Relaxed structures: FrK2H3

Films of FrK2H3 were cut with (10-10) or (11-20) faces. Each has the bulk's composition, and bare surfaces. Indices refer to the conventional cell of the ordered crystal (P-3m1). The in-plane lattice was held at the bulk's, and all atoms relaxed.

FrK2H3 (P-3m1), relaxed in MS1 (VASP):
{"group": "P-3m1", "cell": {"a": 4.223, "c": 10.457}, "sites": [["Fr", "1a", 0, 0, 0], ["H", "1b", 0, 0, 0.5], ["H", "2d", "1/3", "2/3", 0.8063], ["K", "2d", "1/3", "2/3", 0.3461]]}

The (11-20) surface of FrK2H3 (P-3m1), 8.3 Å film, relaxed in MS1 (VASP):
24
Lattice="10.4527 0 0 0 7.3124 0 0 0 19.192" pbc="T T F"
Fr 0 3.656 6.082
H 2.093 1.009 6.539
H 8.359 6.303 6.539
K 6.773 1.314 6.708
K 3.679 5.999 6.708
H 5.226 3.656 6.761
H 8.563 2.584 8.277
H 1.889 4.728 8.277
Fr 0 0 8.478
K 3.536 2.398 8.46
K 6.917 4.915 8.46
H 5.226 0 8.561
H 5.226 3.656 10.631
K 6.917 1.259 10.732
Fr 0 3.656 10.714
K 3.536 6.054 10.732
H 1.889 1.072 10.915
H 8.563 6.24 10.915
H 5.226 0 12.431
K 3.679 2.342 12.484
K 6.773 4.97 12.484
H 8.359 2.647 12.653
H 2.093 4.665 12.653
Fr 0 0 13.11
